Relaxed structures from a DFT study of CH3NC(CH2)N adsorbed on Si-terminated NiSi2(111)

They can include metastable forms and reference structures, such as a clean host or a free molecule. Learned potentials proposed many of the starting structures, and made any amorphous part.

A slab (C3H5N2Ni36Si72), relaxed in rev-vdW-DF2 with the first 54 atoms held:
118
Lattice="11.5344 0 0 -5.7672 9.9891 0 0 0 27.5" pbc="T T F"
Si 0 2.22 6
Si 3.845 2.22 6
Si 7.69 2.22 6
Si -1.922 5.55 6
Si 1.922 5.55 6
Si 5.767 5.55 6
Si -3.845 8.879 6
Si 0 8.879 6
Si 3.845 8.879 6
Ni 1.922 1.11 6.785
Ni 5.767 1.11 6.785
Ni 9.612 1.11 6.785
Ni 0 4.44 6.785
Ni 3.845 4.44 6.785
Ni 7.69 4.44 6.785
Ni -1.922 7.769 6.785
Ni 1.922 7.769 6.785
Ni 5.767 7.769 6.785
Si 0 0 7.57
Si 3.845 0 7.57
Si 7.69 0 7.57
Si -1.922 3.33 7.57
Si 1.922 3.33 7.57
Si 5.767 3.33 7.57
Si -3.845 6.659 7.57
Si 0 6.659 7.57
Si 3.845 6.659 7.57
Si 1.922 1.11 9.139
Si 5.767 1.11 9.139
Si 9.612 1.11 9.139
Si 0 4.44 9.139
Si 3.845 4.44 9.139
Si 7.69 4.44 9.139
Si -1.922 7.769 9.139
Si 1.922 7.769 9.139
Si 5.767 7.769 9.139
Ni 0 0 9.924
Ni 3.845 0 9.924
Ni 7.69 0 9.924
Ni -1.922 3.33 9.924
Ni 1.922 3.33 9.924
Ni 5.767 3.33 9.924
Ni -3.845 6.659 9.924
Ni 0 6.659 9.924
Ni 3.845 6.659 9.924
Si 0 2.22 10.709
Si 3.845 2.22 10.709
Si 7.69 2.22 10.709
Si -1.922 5.55 10.709
Si 1.922 5.55 10.709
Si 5.767 5.55 10.709
Si -3.845 8.879 10.709
Si 0 8.879 10.709
Si 3.845 8.879 10.709
Si -1.881 3.314 12.268
Si 1.962 3.305 12.281
Si 5.788 3.312 12.272
Si -3.814 6.649 12.272
Si 0.038 6.644 12.286
Si 3.847 6.628 12.272
Si -5.735 9.966 12.275
Si -1.89 9.97 12.284
Si 1.945 9.961 12.276
Ni 0.038 2.202 13.048
Ni 7.718 2.196 13.037
Ni -1.881 5.528 13.039
Ni 5.778 5.54 13.022
Ni 3.866 8.842 13.043
Ni 3.895 2.196 13.091
Ni 1.94 5.504 13.112
Ni -3.812 8.864 13.067
Ni 0.036 8.872 13.091
Si 9.65 1.08 13.78
Si 7.716 4.434 13.77
Si 5.798 7.754 13.837
Si 1.96 1.096 13.868
Si 5.805 1.086 13.907
Si 0.005 4.399 13.922
Si 3.881 4.41 13.897
Si -1.893 7.738 13.853
Si 1.952 7.735 13.877
Si 0.059 2.176 15.446
Si 7.763 2.207 15.378
Si -1.884 5.513 15.445
Si 5.783 5.597 15.378
Si 3.898 8.816 15.426
Si 3.923 2.174 15.498
Si 1.937 5.459 15.508
Si 0.035 8.83 15.495
Si -3.789 8.861 15.457
Ni 9.665 1.058 16.029
Ni 7.694 4.451 16.028
Ni 1.988 1.094 16.172
Ni 5.876 1.064 16.225
Ni 3.91 4.396 16.224
Ni -1.878 7.722 16.155
Ni 1.969 7.682 16.184
Ni 5.817 7.768 16.156
Ni -0.033 4.352 16.263
Si 0.025 0.001 16.88
Si 5.865 3.405 16.905
Si 0.023 6.598 16.927
Si 3.918 6.626 16.92
Si 7.716 6.609 16.878
Si 2.003 9.882 16.87
Si 9.474 3.219 17.02
Si 1.947 3.29 16.953
Si -1.903 9.921 16.964
N 6.348 2.129 17.991
C 7.528 1.854 18.545
N 7.896 0.517 18.555
C 8.549 2.876 18.851
H 9.934 0.333 19.218
H 8.137 3.846 19.154
C 8.907 0.016 19.482
H 3.112 8.906 19.456
H 9.323 2.541 19.552
H 8.674 0.348 20.504

A slab (C3H5N2Ni36Si72), relaxed in rev-vdW-DF2 with the first 54 atoms held:
118
Lattice="11.5344 0 0 -5.7672 9.9891 0 0 0 27.5" pbc="T T F"
Si 0 2.22 6
Si 3.845 2.22 6
Si 7.69 2.22 6
Si -1.922 5.55 6
Si 1.922 5.55 6
Si 5.767 5.55 6
Si -3.845 8.879 6
Si 0 8.879 6
Si 3.845 8.879 6
Ni 1.922 1.11 6.785
Ni 5.767 1.11 6.785
Ni 9.612 1.11 6.785
Ni 0 4.44 6.785
Ni 3.845 4.44 6.785
Ni 7.69 4.44 6.785
Ni -1.922 7.769 6.785
Ni 1.922 7.769 6.785
Ni 5.767 7.769 6.785
Si 0 0 7.57
Si 3.845 0 7.57
Si 7.69 0 7.57
Si -1.922 3.33 7.57
Si 1.922 3.33 7.57
Si 5.767 3.33 7.57
Si -3.845 6.659 7.57
Si 0 6.659 7.57
Si 3.845 6.659 7.57
Si 1.922 1.11 9.139
Si 5.767 1.11 9.139
Si 9.612 1.11 9.139
Si 0 4.44 9.139
Si 3.845 4.44 9.139
Si 7.69 4.44 9.139
Si -1.922 7.769 9.139
Si 1.922 7.769 9.139
Si 5.767 7.769 9.139
Ni 0 0 9.924
Ni 3.845 0 9.924
Ni 7.69 0 9.924
Ni -1.922 3.33 9.924
Ni 1.922 3.33 9.924
Ni 5.767 3.33 9.924
Ni -3.845 6.659 9.924
Ni 0 6.659 9.924
Ni 3.845 6.659 9.924
Si 0 2.22 10.709
Si 3.845 2.22 10.709
Si 7.69 2.22 10.709
Si -1.922 5.55 10.709
Si 1.922 5.55 10.709
Si 5.767 5.55 10.709
Si -3.845 8.879 10.709
Si 0 8.879 10.709
Si 3.845 8.879 10.709
Si -1.9 3.302 12.276
Si 1.955 3.307 12.275
Si 5.8 3.311 12.284
Si -3.823 6.642 12.272
Si 0.041 6.645 12.268
Si 3.884 6.635 12.281
Si -1.892 9.98 12.272
Si 1.96 9.975 12.286
Si 5.77 9.958 12.272
Ni 0.021 2.183 13.043
Ni -1.893 5.526 13.037
Ni 1.961 5.533 13.048
Ni -3.834 8.871 13.022
Ni 0.042 8.858 13.039
Ni 3.878 2.205 13.067
Ni 7.726 2.213 13.091
Ni 5.818 5.526 13.091
Ni 3.863 8.835 13.112
Si 1.953 1.096 13.837
Si 0.039 4.41 13.78
Si -1.895 7.764 13.77
Si 5.798 1.079 13.853
Si 9.643 1.076 13.878
Si 3.883 4.426 13.868
Si 7.728 4.416 13.907
Si 1.927 7.73 13.921
Si 5.804 7.74 13.897
Si 0.054 2.157 15.426
Si -1.848 5.537 15.378
Si 1.982 5.507 15.445
Si 0.039 8.844 15.445
Si -3.828 8.928 15.378
Si 3.901 2.202 15.457
Si 7.725 2.171 15.495
Si 5.847 5.504 15.498
Si 3.86 8.79 15.508
Ni 0.054 4.389 16.029
Ni -1.918 7.782 16.027
Ni 9.66 1.023 16.184
Ni 1.972 1.109 16.156
Ni 5.812 1.063 16.154
Ni 3.911 4.424 16.171
Ni 7.8 4.394 16.226
Ni 5.833 7.726 16.224
Ni 1.89 7.683 16.263
Si -1.84 3.223 16.87
Si 1.948 3.332 16.879
Si -3.747 6.735 16.905
Si -1.896 9.94 16.878
Si 1.946 9.928 16.927
Si -5.693 9.956 16.92
Si 5.787 3.262 16.964
Si -0.137 6.55 17.019
Si 3.87 6.621 16.953
N 8.274 5.459 17.99
C -2.081 5.185 18.545
N -1.712 3.849 18.554
C -1.061 6.208 18.851
H 0.328 3.669 19.212
H -1.474 7.178 19.153
H -0.724 2.252 19.453
C -0.697 3.351 19.479
H -0.286 5.875 19.551
H -0.928 3.683 20.501

A slab (C3H5N2Ni36Si72), relaxed in rev-vdW-DF2 with the first 54 atoms held:
118
Lattice="11.5344 0 0 -5.7672 9.9891 0 0 0 27.5" pbc="T T F"
Si 0 2.22 6
Si 3.845 2.22 6
Si 7.69 2.22 6
Si -1.922 5.55 6
Si 1.922 5.55 6
Si 5.767 5.55 6
Si -3.845 8.879 6
Si 0 8.879 6
Si 3.845 8.879 6
Ni 1.922 1.11 6.785
Ni 5.767 1.11 6.785
Ni 9.612 1.11 6.785
Ni 0 4.44 6.785
Ni 3.845 4.44 6.785
Ni 7.69 4.44 6.785
Ni -1.922 7.769 6.785
Ni 1.922 7.769 6.785
Ni 5.767 7.769 6.785
Si 0 0 7.57
Si 3.845 0 7.57
Si 7.69 0 7.57
Si -1.922 3.33 7.57
Si 1.922 3.33 7.57
Si 5.767 3.33 7.57
Si -3.845 6.659 7.57
Si 0 6.659 7.57
Si 3.845 6.659 7.57
Si 1.922 1.11 9.139
Si 5.767 1.11 9.139
Si 9.612 1.11 9.139
Si 0 4.44 9.139
Si 3.845 4.44 9.139
Si 7.69 4.44 9.139
Si -1.922 7.769 9.139
Si 1.922 7.769 9.139
Si 5.767 7.769 9.139
Ni 0 0 9.924
Ni 3.845 0 9.924
Ni 7.69 0 9.924
Ni -1.922 3.33 9.924
Ni 1.922 3.33 9.924
Ni 5.767 3.33 9.924
Ni -3.845 6.659 9.924
Ni 0 6.659 9.924
Ni 3.845 6.659 9.924
Si 0 2.22 10.709
Si 3.845 2.22 10.709
Si 7.69 2.22 10.709
Si -1.922 5.55 10.709
Si 1.922 5.55 10.709
Si 5.767 5.55 10.709
Si -3.845 8.879 10.709
Si 0 8.879 10.709
Si 3.845 8.879 10.709
Si -1.894 3.313 12.275
Si 1.96 3.308 12.274
Si 5.796 3.312 12.284
Si -3.81 6.636 12.281
Si 0.031 6.635 12.274
Si 3.87 6.634 12.278
Si -5.733 9.977 12.276
Si -1.882 9.966 12.272
Si 1.944 9.975 12.261
Ni 0.035 2.204 13.046
Ni 3.858 8.868 13.034
Ni 3.88 2.184 13.068
Ni 7.721 2.197 13.063
Ni -1.892 5.53 13.066
Ni 1.955 5.528 13.059
Ni 5.8 5.529 13.089
Ni -3.798 8.863 13.06
Ni 0.042 8.852 13.07
Si 9.649 1.09 13.847
Si 5.795 7.764 13.756
Si 1.954 1.086 13.866
Si 5.809 1.079 13.862
Si 0.038 4.419 13.851
Si 3.873 4.405 13.851
Si 7.731 4.411 13.857
Si -1.878 7.745 13.855
Si 1.964 7.74 13.871
Si 0.058 2.233 15.415
Si 7.749 2.179 15.447
Si 1.96 5.489 15.45
Si -3.776 8.839 15.445
Si 3.872 8.868 15.402
Si 3.897 2.15 15.452
Si -1.85 5.496 15.458
Si 5.81 5.496 15.496
Si 0.075 8.82 15.452
Ni 5.79 7.751 15.972
Ni 3.88 4.358 16.148
Ni 5.839 1.044 16.172
Ni 1.954 1.056 16.187
Ni 9.694 1.084 16.157
Ni 0.057 4.408 16.176
Ni 7.749 4.393 16.16
Ni -1.851 7.72 16.157
Ni 2.004 7.708 16.192
Si -1.865 3.288 16.907
Si 1.968 3.274 16.907
Si 5.827 3.269 16.896
Si -3.785 6.615 16.909
Si 0.066 6.623 16.914
Si 3.909 6.567 16.936
Si -1.867 9.935 16.903
Si 2.011 9.934 16.906
Si -5.722 9.956 16.93
N 5.557 8.655 17.988
C 5.781 7.47 18.518
N 4.697 6.61 18.582
C 7.173 6.979 18.764
H -3.714 7.767 19.171
H 5.388 4.715 19.329
H 7.244 6.065 19.366
H 3.655 5.05 19.497
C 4.65 5.511 19.541
H 4.813 5.894 20.56

A slab (C3H5N2Ni36Si72), relaxed in rev-vdW-DF2 with the first 54 atoms held:
118
Lattice="11.5344 0 0 -5.7672 9.9891 0 0 0 27.5" pbc="T T F"
Si 0 2.22 6
Si 3.845 2.22 6
Si 7.69 2.22 6
Si -1.922 5.55 6
Si 1.922 5.55 6
Si 5.767 5.55 6
Si -3.845 8.879 6
Si 0 8.879 6
Si 3.845 8.879 6
Ni 1.922 1.11 6.785
Ni 5.767 1.11 6.785
Ni 9.612 1.11 6.785
Ni 0 4.44 6.785
Ni 3.845 4.44 6.785
Ni 7.69 4.44 6.785
Ni -1.922 7.769 6.785
Ni 1.922 7.769 6.785
Ni 5.767 7.769 6.785
Si 0 0 7.57
Si 3.845 0 7.57
Si 7.69 0 7.57
Si -1.922 3.33 7.57
Si 1.922 3.33 7.57
Si 5.767 3.33 7.57
Si -3.845 6.659 7.57
Si 0 6.659 7.57
Si 3.845 6.659 7.57
Si 1.922 1.11 9.139
Si 5.767 1.11 9.139
Si 9.612 1.11 9.139
Si 0 4.44 9.139
Si 3.845 4.44 9.139
Si 7.69 4.44 9.139
Si -1.922 7.769 9.139
Si 1.922 7.769 9.139
Si 5.767 7.769 9.139
Ni 0 0 9.924
Ni 3.845 0 9.924
Ni 7.69 0 9.924
Ni -1.922 3.33 9.924
Ni 1.922 3.33 9.924
Ni 5.767 3.33 9.924
Ni -3.845 6.659 9.924
Ni 0 6.659 9.924
Ni 3.845 6.659 9.924
Si 0 2.22 10.709
Si 3.845 2.22 10.709
Si 7.69 2.22 10.709
Si -1.922 5.55 10.709
Si 1.922 5.55 10.709
Si 5.767 5.55 10.709
Si -3.845 8.879 10.709
Si 0 8.879 10.709
Si 3.845 8.879 10.709
Si -1.887 3.319 12.275
Si 1.983 3.295 12.273
Si 5.802 3.326 12.28
Si -3.811 6.646 12.285
Si 0.027 6.639 12.273
Si 3.882 6.637 12.275
Si -5.722 9.972 12.277
Si -1.896 9.978 12.286
Si 1.947 9.981 12.268
Ni 0.057 2.204 13.043
Ni 7.72 2.208 13.047
Ni 1.961 5.508 13.024
Ni 0.031 8.869 13.039
Ni 3.884 8.865 13.037
Ni 3.913 2.2 13.111
Ni -1.891 5.532 13.068
Ni 5.797 5.55 13.088
Ni -3.822 8.861 13.09
Si 9.655 1.104 13.783
Si 0.033 4.417 13.841
Si 1.95 7.739 13.77
Si 1.974 1.096 13.876
Si 5.84 1.072 13.924
Si 3.89 4.426 13.895
Si 7.719 4.422 13.868
Si -1.875 7.754 13.853
Si 5.804 7.755 13.901
Si 0.083 2.208 15.428
Si 7.752 2.203 15.447
Si 1.927 5.452 15.381
Si 0.065 8.843 15.446
Si 3.871 8.862 15.376
Si 3.971 2.191 15.507
Si -1.879 5.518 15.459
Si 5.823 5.553 15.495
Si -3.763 8.847 15.493
Ni 9.684 1.092 16.033
Ni 1.963 7.677 16.027
Ni 2.033 1.106 16.183
Ni 0.032 4.393 16.159
Ni 3.909 4.429 16.224
Ni 7.726 4.415 16.17
Ni -1.85 7.742 16.154
Ni 5.808 7.799 16.217
Ni 5.915 1.034 16.263
Si 0.11 0.035 16.867
Si -1.884 3.264 16.882
Si 1.97 3.324 16.919
Si 0.083 6.622 16.884
Si 3.787 6.619 16.899
Si -1.824 9.952 16.929
Si 5.847 3.28 16.952
Si -3.742 6.624 16.96
Si 2.14 9.835 17.024
N 4.65 7.68 17.98
C 4.299 8.837 18.542
N 5.272 9.824 18.551
C 2.904 9.207 18.854
H 10.185 1.694 19.214
H 2.27 8.366 19.158
C 10.969 0.959 19.48
H 0.403 1.48 19.459
H 8.576 0.056 19.554
H 10.791 0.59 20.5
